Relaxed surfaces of Mg4TeSe3 (Pmn21)

Miller indices refer to the conventional cell with roughly a = 8.6 Å, b = 7.4 Å, c = 7.0 Å. A slab's termination, or an adsorbate's site, needn't be the most stable one. Unless it was free, the lattice is the bulk crystal's, which may come from another functional.

A (010) slab (16 Mg, 12 Se and 4 Te atoms), relaxed in r2SCAN+rVV10:
32
Lattice="6.9459 0 0 0 8.5907 0 0 0 26.8018" pbc="T T F"
Te 0.719 4.295 6.855
Se 0.79 0 7.153
Mg 3.248 4.295 7.694
Mg 3.128 0 7.888
Mg 0.049 2.085 8.368
Mg 0.049 6.506 8.368
Se 4.353 2.15 8.505
Se 4.353 6.441 8.505
Se 0.909 2.153 10.845
Se 0.909 6.438 10.845
Mg 3.48 2.253 10.942
Mg 3.48 6.337 10.942
Mg 0.029 4.295 11.962
Mg 0.262 0 12.125
Te 4.413 0 12.219
Se 4.403 4.295 12.168
Se 0.93 0 14.634
Te 0.94 4.295 14.583
Mg 3.735 4.295 14.677
Mg 3.502 0 14.839
Mg 0.007 2.042 15.86
Mg 0.007 6.549 15.86
Se 4.382 2.142 15.957
Se 4.382 6.448 15.957
Se 0.88 2.145 18.297
Se 0.88 6.445 18.297
Mg 3.522 2.211 18.434
Mg 3.522 6.38 18.434
Mg 6.601 4.295 18.914
Mg 6.721 0 19.108
Se 4.263 4.295 19.648
Te 4.192 0 19.946

A (010) slab (16 Mg, 12 Se and 4 Te atoms), relaxed in r2SCAN+rVV10:
32
Lattice="6.9459 0 0 0 8.5907 0 0 0 26.8362" pbc="T T F"
Se 0.749 2.14 7.036
Se 0.749 6.45 7.036
Mg 3.073 2.262 7.762
Mg 3.073 6.329 7.762
Mg 0.025 4.295 8.171
Mg 0.26 0 8.342
Te 4.383 0 8.503
Se 4.372 4.295 8.482
Se 0.91 0 10.914
Te 0.924 4.295 10.853
Mg 3.714 4.295 10.998
Mg 3.474 0 11.147
Mg 0.036 2.043 12.186
Se 4.4 2.146 12.235
Se 4.4 6.445 12.235
Mg 0.036 6.547 12.186
Se 0.927 2.149 14.601
Se 0.927 6.442 14.601
Mg 3.509 2.252 14.651
Mg 3.509 6.339 14.651
Mg 0.001 4.295 15.689
Mg 0.242 0 15.838
Se 4.383 4.295 15.922
Te 4.397 0 15.983
Te 0.91 4.295 18.333
Se 0.899 0 18.354
Mg 3.733 4.295 18.494
Mg 3.498 0 18.666
Mg 6.546 2.034 19.074
Mg 6.546 6.557 19.074
Se 4.222 2.155 19.8
Se 4.222 6.436 19.8

A (100) slab (16 Mg, 12 Se and 4 Te atoms), relaxed in r2SCAN+rVV10 with the first 16 atoms held:
32
Lattice="6.9459 0 0 0 7.4353 0 0 0 29.4547" pbc="T T F"
Se 0.848 1.297 11.455
Mg 3.421 1.402 11.455
Mg 0.173 6.241 11.455
Te 4.328 6.22 11.455
Mg 6.887 2.54 13.502
Se 4.314 2.491 13.615
Se 0.842 4.944 13.591
Mg 3.414 4.895 13.704
Te 0.855 1.215 15.751
Mg 3.646 1.194 15.751
Mg 6.894 6.033 15.751
Se 4.321 6.139 15.751
Mg 3.414 4.895 17.797
Se 4.314 2.491 17.887
Se 0.842 4.944 17.91
Mg 6.887 2.54 17.999
Te 0.777 1.404 6.896
Se 4.273 6.052 7.038
Mg 3.321 0.84 7.637
Mg 6.654 6.459 7.632
Mg 3.457 4.897 9.132
Se 4.336 2.476 9.315
Mg 6.944 2.508 9.308
Se 0.864 4.958 9.334
Te 4.332 6.226 20.043
Se 0.833 1.335 20.088
Mg 3.431 1.415 20.087
Mg 0.199 6.247 20.089
Mg 6.607 2.907 21.722
Mg 3.14 4.568 21.866
Se 4.24 2.389 22.29
Se 0.751 5.076 22.281

A (110) slab (16 Mg, 12 Se and 4 Te atoms), relaxed in r2SCAN+rVV10:
32
Lattice="6.9459 0 0 0 11.3616 0 0 0 24.591" pbc="T T F"
Te 4.283 10.691 6.844
Se 0.834 7.987 7.541
Mg 6.784 10.263 7.768
Mg 3.217 8.512 8.019
Se 4.305 3.301 8.389
Mg 3.548 0.947 8.974
Se 0.913 0.815 9.111
Mg 6.654 3.042 9.066
Mg 0.025 7.173 9.788
Se 4.383 7.272 9.91
Mg 3.506 4.844 10.206
Se 0.917 4.821 10.391
Se 4.397 11.345 11.289
Mg 0.041 0.091 11.448
Te 0.927 8.863 11.839
Mg 3.733 8.884 11.81
Mg 0.26 4.096 12.781
Te 4.4 4.117 12.752
Mg 3.514 1.527 13.143
Se 0.925 1.635 13.302
Se 4.39 8.158 14.2
Mg 0.033 8.135 14.385
Se 0.91 5.708 14.681
Mg 3.498 5.806 14.803
Se 4.386 0.803 15.48
Mg 3.181 9.938 15.525
Mg 0.075 0.672 15.617
Se 0.833 9.678 16.202
Mg 6.69 4.468 16.572
Mg 3.311 2.717 16.823
Se 4.307 4.993 17.05
Te 0.81 2.289 17.747

A (120) slab (24 Mg, 18 Se and 6 Te atoms), relaxed in r2SCAN+rVV10:
48
Lattice="6.9459 0 0 0 18.7213 0 0 0 23.8815" pbc="T T F"
Se 0.836 16.228 7.102
Se 4.314 0.091 7.305
Mg 3.213 16.608 7.708
Se 0.856 4.871 7.851
Mg 6.682 18.305 7.879
Te 4.309 7.696 8.028
Te 0.815 12.137 8.411
Mg 3.236 5.25 8.462
Mg 6.842 7.01 8.707
Mg 0.098 14.742 9.03
Se 4.394 14.779 9.082
Mg 3.33 12.471 9.283
Mg 3.509 1.11 9.477
Se 0.918 0.989 9.644
Mg 0.046 3.42 9.761
Se 4.398 3.506 9.905
Se 0.918 8.395 10.595
Mg 3.529 8.446 10.576
Mg 0.033 10.84 10.686
Se 4.385 10.868 10.943
Se 0.916 15.713 11.344
Mg 3.511 15.672 11.339
Te 4.403 18.28 11.64
Mg 0.272 18.222 11.658
Te 0.93 4.383 12.241
Mg 3.745 4.442 12.224
Mg 0.038 6.991 12.542
Se 4.389 6.95 12.538
Se 0.913 11.795 12.939
Mg 3.506 11.824 13.195
Mg 0.056 14.217 13.306
Se 4.39 14.269 13.287
Se 0.925 0.436 13.976
Mg 3.519 0.522 14.12
Se 4.391 2.953 14.237
Mg 0.036 2.832 14.404
Mg 6.803 10.193 14.598
Se 0.921 7.884 14.8
Mg 3.571 7.921 14.852
Mg 3.369 15.653 15.175
Mg 6.709 17.413 15.42
Te 4.288 10.526 15.47
Te 0.836 14.967 15.853
Mg 3.209 4.358 16.003
Se 4.329 17.792 16.03
Mg 6.686 6.055 16.174
Se 0.841 3.851 16.577
Se 4.309 6.435 16.779
